Relaxed surfaces of OGaIn36Bi35 (Cm)

Miller indices refer to the conventional cell with roughly a = 20.7 Å, b = 20.6 Å, c = 10.7 Å, beta = 90.1°. A slab's termination, or an adsorbate's site, needn't be the most stable one. Unless it was free, the lattice is the bulk crystal's, which may come from another functional.

A (001) slab (35 Bi, 1 Ga, 36 In and 1 O atoms), relaxed in r2SCAN with the first 18 atoms held:
73
Lattice="14.6343 0 0 -0.0917 14.6341 0 0 0 23.648" pbc="T T F"
Bi 3.638 1.215 11.028
Bi 8.52 1.202 11.039
Bi 3.579 6.042 11.012
Bi 13.394 6.107 11.039
Bi 3.618 10.948 11.036
Bi 8.523 11.017 11.012
Bi 13.351 10.989 11.028
Bi 13.398 1.229 11.088
Bi 8.515 6.081 11.059
Bi 1.225 13.326 12.53
Bi 6.061 3.665 12.594
Bi 10.892 3.719 12.62
Bi 1.182 8.503 12.594
Bi 6.054 8.527 12.586
Bi 10.916 8.55 12.594
Bi 6.047 13.399 12.594
Bi 1.224 3.589 12.673
Bi 10.961 13.387 12.673
Bi 1.152 3.63 7.292
Bi 6.07 3.666 7.308
Bi 10.95 3.662 7.331
Bi 1.151 8.539 7.302
Bi 6.054 8.526 7.323
Bi 10.915 8.541 7.308
Bi 1.129 13.421 7.322
Bi 6.011 13.429 7.302
Bi 10.92 13.46 7.292
In 6.082 1.228 9.13
In 3.606 3.636 9.093
In 8.505 3.654 9.146
In 1.172 6.081 9.093
In 10.942 6.106 9.146
In 3.6 8.515 9.128
In 13.352 8.545 9.13
In 1.164 10.972 9.139
In 6.05 10.98 9.128
In 10.93 11.005 9.093
In 3.578 13.401 9.139
In 8.469 13.424 9.093
In 1.192 1.217 9.159
In 10.979 1.228 9.168
In 13.384 3.647 9.168
In 6.055 6.09 9.154
In 8.491 8.541 9.154
In 13.333 13.434 9.159
In 1.372 1.101 14.375
In 10.456 1.228 14.362
In 13.381 4.171 14.362
In 13.451 13.256 14.375
In 5.966 1.215 14.464
In 8.413 3.739 14.549
In 6.025 6.123 14.492
In 10.857 6.198 14.549
In 3.635 8.548 14.506
In 8.457 8.57 14.492
In 13.365 8.661 14.464
In 1.205 10.929 14.519
In 6.018 10.946 14.506
In 3.621 13.361 14.519
In 3.663 3.692 14.576
In 1.233 6.167 14.56
In 10.874 10.948 14.576
In 8.383 13.363 14.56
O 14.13 0.501 15.314
Ga 12.851 1.772 15.55
Bi 3.596 1.198 16.355
Bi 8.279 1.249 16.37
Bi 3.634 6.126 16.388
Bi 8.445 6.151 16.373
Bi 13.346 6.348 16.37
Bi 3.601 10.964 16.372
Bi 8.439 10.962 16.388
Bi 13.367 11.03 16.355

A (001) slab (35 Bi, 1 Ga, 36 In and 1 O atoms), relaxed in r2SCAN with the first 19 atoms held:
73
Lattice="14.6343 0 0 -0.0917 14.6341 0 0 0 23.6993" pbc="T T F"
O 14.138 0.493 10.123
Ga 12.862 1.761 10.489
Bi 3.597 1.222 11.088
Bi 8.338 1.261 11.112
Bi 3.618 6.134 11.118
Bi 8.448 6.148 11.116
Bi 13.334 6.289 11.112
Bi 3.59 10.975 11.111
Bi 8.431 10.977 11.118
Bi 13.343 11.029 11.088
Bi 1.085 3.641 12.611
Bi 1.153 8.57 12.649
Bi 5.98 13.427 12.649
Bi 10.909 13.526 12.611
Bi 6.031 3.698 12.658
Bi 10.928 3.683 12.66
Bi 6.027 8.554 12.671
Bi 10.883 8.58 12.658
Bi 1.1 13.45 12.66
Bi 6.042 3.679 7.331
Bi 10.88 3.731 7.341
Bi 1.17 8.504 7.341
Bi 6.04 8.54 7.321
Bi 10.902 8.569 7.331
Bi 1.253 13.298 7.264
Bi 6.046 13.41 7.341
Bi 1.185 3.597 7.418
Bi 10.953 13.426 7.418
In 1.32 1.093 9.055
In 6.004 1.234 9.133
In 10.595 1.256 9.066
In 13.353 4.032 9.066
In 13.346 8.622 9.133
In 13.457 13.307 9.055
In 3.655 3.699 9.234
In 8.425 3.738 9.197
In 1.187 6.145 9.235
In 6.027 6.128 9.169
In 10.857 6.186 9.197
In 3.626 8.549 9.182
In 8.452 8.569 9.169
In 1.187 10.92 9.202
In 6.016 10.955 9.182
In 10.867 10.956 9.234
In 3.631 13.379 9.202
In 8.405 13.409 9.235
In 3.549 3.653 14.497
In 1.147 6.1 14.499
In 10.912 11.063 14.497
In 8.45 13.449 14.499
In 1.16 1.248 14.571
In 6.058 1.239 14.559
In 10.948 1.264 14.581
In 8.487 3.678 14.564
In 13.347 3.678 14.581
In 6.046 6.108 14.595
In 10.918 6.124 14.564
In 3.581 8.537 14.58
In 8.472 8.55 14.595
In 13.342 8.568 14.559
In 1.143 11.031 14.566
In 6.029 10.999 14.58
In 3.519 13.421 14.566
In 13.302 13.467 14.571
Bi 3.614 1.237 16.377
Bi 8.499 1.221 16.382
Bi 13.373 1.253 16.435
Bi 3.559 6.061 16.357
Bi 8.496 6.1 16.411
Bi 13.375 6.128 16.382
Bi 3.587 10.978 16.393
Bi 8.504 11.037 16.357
Bi 13.328 11.012 16.377
